Relaxed structures: P6/mmm YSi2(10-11) on I-42m Cu2ZnGeS4(001)

5 cells of YSi2(10-11) on 4 of Cu2ZnGeS4(001), with [10-1-2] along [100]; the film is strained by +3.5% and −0.9% in the plane and −1.1% along its normal. The learned potential PET-MAD placed the film on the substrate, for up to three pairs of terminations. DFT then relaxed up to 6 Å on each side of the interface, with the rest of the substrate held and the rest of the film rigid, and the same atoms of each slab alone.

The interface (40 Cu, 20 Ge, 80 S, 50 Si, 25 Y and 20 Zn atoms), relaxed in r2SCAN+rVV10:
235
Lattice="-10.5246 0 0 -5.2623 -10.5246 0 0 0 51.2" pbc="T T F"
Cu -13.164 -10.52 6.531
Cu -7.902 -10.52 6.531
Cu -7.902 -5.258 6.531
Cu -2.64 -5.258 6.531
S -14.569 -8.986 6.789
S -9.307 -8.986 6.789
S -11.755 -6.788 6.789
S -6.493 -6.788 6.789
S -9.307 -3.724 6.789
S -4.044 -3.724 6.789
S -6.493 -1.526 6.789
S -1.231 -1.526 6.789
Zn -10.528 -10.521 8.122
Zn -5.266 -10.521 8.122
Zn -10.528 -5.259 8.122
Zn -5.266 -5.259 8.122
Ge -13.159 -7.89 8.166
Ge -7.896 -7.89 8.166
Ge -7.896 -2.627 8.166
Ge -2.634 -2.627 8.166
S -11.888 -9.177 9.519
S -6.626 -9.177 9.519
S -9.165 -6.598 9.519
S -3.903 -6.598 9.519
S -11.888 -3.915 9.519
S -6.626 -3.915 9.519
S -9.165 -1.336 9.519
S -3.903 -1.336 9.519
Cu -13.154 -10.522 10.823
Cu -7.892 -10.522 10.823
Cu -10.52 -7.892 10.796
Cu -5.258 -7.892 10.796
Cu -7.892 -5.259 10.823
Cu -2.63 -5.259 10.823
Cu -10.52 -2.63 10.796
Cu -5.258 -2.63 10.796
S -14.511 -9.249 12.116
S -9.249 -9.249 12.116
S -11.801 -6.538 12.116
S -6.538 -6.538 12.116
S -9.249 -3.986 12.116
S -3.986 -3.986 12.116
S -6.538 -1.276 12.116
S -1.276 -1.276 12.116
Zn -13.156 -7.894 13.462
Zn -7.894 -7.894 13.462
Ge -10.525 -5.262 13.462
Ge -5.262 -5.262 13.462
Zn -7.893 -2.631 13.462
Zn -2.631 -2.631 13.462
Ge -5.262 0 13.462
Ge 0 0 13.462
S -11.801 -9.249 14.807
S -6.538 -9.249 14.807
S -9.249 -6.538 14.807
S -3.986 -6.538 14.807
S -11.801 -3.986 14.807
S -6.538 -3.986 14.807
S -9.249 -1.276 14.807
S -3.986 -1.276 14.807
Cu -10.525 -7.894 16.107
Cu -5.262 -7.894 16.107
Cu -7.894 -5.262 16.107
Cu -2.631 -5.262 16.107
Cu -10.525 -2.631 16.107
Cu -5.262 -2.631 16.107
Cu -7.893 0 16.107
Cu -2.631 0 16.107
S -14.432 -9.17 17.406
S -9.17 -9.17 17.406
S -11.88 -6.617 17.406
S -6.617 -6.617 17.406
S -9.17 -3.907 17.406
S -3.907 -3.907 17.406
S -6.617 -1.355 17.406
S -1.355 -1.355 17.406
Ge -13.156 -7.894 18.752
Ge -7.894 -7.894 18.752
Zn -10.525 -5.262 18.752
Zn -5.262 -5.262 18.752
Ge -7.893 -2.631 18.752
Ge -2.631 -2.631 18.752
Zn -5.262 0 18.752
Zn 0 0 18.752
S -11.88 -9.169 20.097
S -6.617 -9.169 20.097
S -9.169 -6.617 20.097
S -3.907 -6.617 20.097
S -11.88 -3.907 20.097
S -6.617 -3.907 20.097
S -9.17 -1.355 20.097
S -3.907 -1.355 20.097
Cu -10.525 -7.894 21.397
Cu -5.262 -7.894 21.397
Cu -7.894 -5.262 21.397
Cu -2.631 -5.262 21.397
Cu -10.525 -2.631 21.397
Cu -5.262 -2.631 21.397
Cu -7.893 0 21.397
Cu -2.631 0 21.397
S -14.511 -9.249 22.697
S -9.249 -9.249 22.697
S -11.801 -6.538 22.697
S -6.538 -6.538 22.697
S -9.249 -3.986 22.697
S -3.986 -3.986 22.697
S -6.538 -1.276 22.697
S -1.276 -1.276 22.697
Zn -13.156 -7.894 24.042
Zn -7.894 -7.894 24.042
Ge -10.525 -5.262 24.042
Ge -5.262 -5.262 24.042
Zn -7.893 -2.631 24.042
Zn -2.631 -2.631 24.042
Ge -5.262 0 24.042
Ge 0 0 24.042
S -11.801 -9.249 25.388
S -6.538 -9.249 25.388
S -9.249 -6.538 25.388
S -3.986 -6.538 25.388
S -11.801 -3.986 25.388
S -6.538 -3.986 25.388
S -9.249 -1.276 25.388
S -3.986 -1.276 25.388
Cu -13.181 -10.498 26.68
Cu -7.91 -10.515 26.686
Cu -10.525 -7.892 26.704
Cu -5.259 -7.893 26.681
Cu -13.129 -5.291 26.681
Cu -7.884 -5.278 26.689
Cu -10.531 -2.628 26.679
Cu -5.263 -2.625 26.688
S -3.887 -3.918 27.943
S -9.178 -9.181 28.01
S -14.421 -9.134 28.004
S -11.87 -6.614 28.022
S -6.625 -6.647 27.989
S -9.179 -3.919 27.957
S -1.372 -1.359 27.966
S -6.595 -1.298 27.951
Ge -7.895 -2.59 29.238
Zn -5.288 -10.505 29.297
Zn -5.323 -5.191 29.28
Ge -2.649 -2.632 29.318
Zn -10.57 -10.453 29.394
Ge -7.883 -7.922 29.367
Ge -13.199 -7.83 29.39
Zn -10.503 -5.263 29.37
S -4.01 -6.536 30.644
S -6.604 -3.772 30.645
S -4.059 -1.488 30.598
S -9.217 -1.387 30.555
S -9.185 -6.68 30.682
S -11.825 -3.841 30.736
S -6.588 -9.237 30.758
S -11.92 -9.072 30.838
Cu -8.17 -4.906 31.756
Cu -2.74 -0.161 31.795
Cu -2.875 -4.989 31.895
Cu -13.363 -10.449 31.98
Si -9.365 -9.762 33.417
Si -3.989 -7.784 33.353
Si -4.05 -3.541 33.385
Si -9.291 -1.392 33.426
Si -9.468 -5.651 33.484
Y -11.548 -7.808 33.705
Y -11.486 -3.466 33.704
Y -6.181 -9.684 33.808
Y -6.171 -5.646 33.929
Si -8.406 -3.572 33.876
Y -6.198 -1.448 33.911
Si -3.078 -1.361 33.904
Si -8.4 -7.701 34.092
Si -3.146 -5.645 34.132
Si -13.742 -9.834 34.239
Si -7.087 -3.531 35.908
Si -1.764 -1.389 35.912
Si -12.218 -9.884 36.011
Si -7.021 -7.696 36.021
Si -12.223 -5.615 35.979
Y -9.248 -9.849 36.399
Y -3.991 -7.707 36.45
Y -9.25 -5.562 36.421
Y -3.985 -3.551 36.406
Y -9.257 -1.358 36.453
Si -11.493 -7.746 36.699
Si -11.501 -3.475 36.712
Si -6.273 -9.82 36.752
Si -6.269 -5.576 36.768
Si -6.237 -1.496 36.753
Si -15.311 -9.832 38.544
Si -10.049 -7.728 38.544
Si -4.786 -5.623 38.544
Si -10.049 -3.518 38.544
Si -4.786 -1.413 38.544
Y -12.306 -9.832 38.968
Y -7.044 -7.727 38.968
Y -12.306 -5.623 38.968
Y -7.044 -3.518 38.968
Y -1.782 -1.413 38.968
Si -9.296 -9.832 39.388
Si -4.033 -7.727 39.388
Si -9.296 -5.622 39.388
Si -4.033 -3.517 39.388
Si -9.296 -1.412 39.388
Si -7.726 -9.837 41.138
Si -12.988 -7.732 41.138
Si -7.726 -5.627 41.138
Si -2.463 -3.522 41.138
Si -7.726 -1.417 41.138
Y -15.271 -9.834 41.546
Y -10.009 -7.729 41.546
Y -4.746 -5.624 41.546
Y -10.009 -3.519 41.546
Y -4.746 -1.414 41.546
Si -12.229 -9.837 41.955
Si -6.967 -7.732 41.955
Si -12.229 -5.627 41.955
Si -6.967 -3.522 41.955
Si -1.704 -1.417 41.955
Si -10.83 -9.838 43.883
Si -5.568 -7.734 43.883
Si -10.83 -5.629 43.883
Si -5.568 -3.524 43.883
Si -10.83 -1.419 43.883
Y -7.807 -9.833 44.033
Y -13.07 -7.728 44.033
Y -7.807 -5.623 44.033
Y -2.545 -3.518 44.033
Y -7.807 -1.413 44.033
Si -15.269 -9.837 44.697
Si -10.006 -7.732 44.697
Si -4.744 -5.627 44.697
Si -10.006 -3.522 44.697
Si -4.744 -1.417 44.697

The strained slab of P6/mmm YSi2(10-11) alone (50 Si and 25 Y atoms), relaxed in r2SCAN+rVV10:
75
Lattice="-10.5246 0 0 -5.2623 -10.5246 0 0 0 25.6" pbc="T T F"
Si -9.224 -9.784 7.143
Si -3.961 -7.679 7.144
Si -9.224 -5.575 7.144
Si -3.961 -3.47 7.143
Si -9.224 -1.365 7.144
Si -13.585 -9.777 7.819
Y -6.134 -9.78 7.75
Y -11.397 -7.674 7.75
Si -8.323 -7.673 7.819
Y -6.134 -5.569 7.75
Si -3.06 -5.567 7.819
Y -11.397 -3.465 7.75
Si -8.323 -3.463 7.819
Y -6.134 -1.36 7.75
Si -3.06 -1.358 7.819
Si -12.235 -9.793 9.812
Si -6.972 -7.688 9.812
Si -12.235 -5.583 9.812
Si -6.972 -3.478 9.812
Si -1.71 -1.373 9.813
Y -9.206 -9.786 10.236
Y -3.944 -7.681 10.236
Y -9.206 -5.576 10.236
Y -3.944 -3.471 10.236
Y -9.206 -1.366 10.236
Si -6.196 -9.79 10.597
Si -11.458 -7.686 10.597
Si -6.196 -5.581 10.597
Si -11.458 -3.476 10.597
Si -6.196 -1.371 10.597
Si -15.228 -9.812 12.379
Si -9.966 -7.707 12.379
Si -4.704 -5.602 12.379
Si -9.966 -3.497 12.379
Si -4.704 -1.392 12.379
Y -12.224 -9.811 12.803
Y -6.961 -7.707 12.803
Y -12.224 -5.602 12.803
Y -6.961 -3.497 12.803
Y -1.699 -1.392 12.803
Si -9.213 -9.811 13.224
Si -3.951 -7.706 13.224
Si -9.213 -5.601 13.224
Si -3.951 -3.496 13.224
Si -9.213 -1.391 13.224
Si -7.643 -9.816 14.974
Si -12.905 -7.711 14.974
Si -7.643 -5.606 14.974
Si -2.381 -3.501 14.974
Si -7.643 -1.396 14.974
Y -15.189 -9.813 15.382
Y -9.926 -7.708 15.382
Y -4.664 -5.603 15.382
Y -9.926 -3.498 15.382
Y -4.664 -1.393 15.382
Si -12.147 -9.816 15.791
Si -6.884 -7.711 15.791
Si -12.147 -5.606 15.791
Si -6.884 -3.501 15.791
Si -1.622 -1.396 15.791
Si -10.747 -9.818 17.718
Si -5.485 -7.713 17.718
Si -10.747 -5.608 17.718
Si -5.485 -3.503 17.718
Si -10.747 -1.398 17.718
Y -7.725 -9.812 17.869
Y -12.987 -7.707 17.869
Y -7.725 -5.602 17.869
Y -2.462 -3.497 17.869
Y -7.725 -1.392 17.869
Si -15.186 -9.816 18.533
Si -9.924 -7.711 18.533
Si -4.661 -5.606 18.533
Si -9.924 -3.501 18.533
Si -4.661 -1.396 18.533
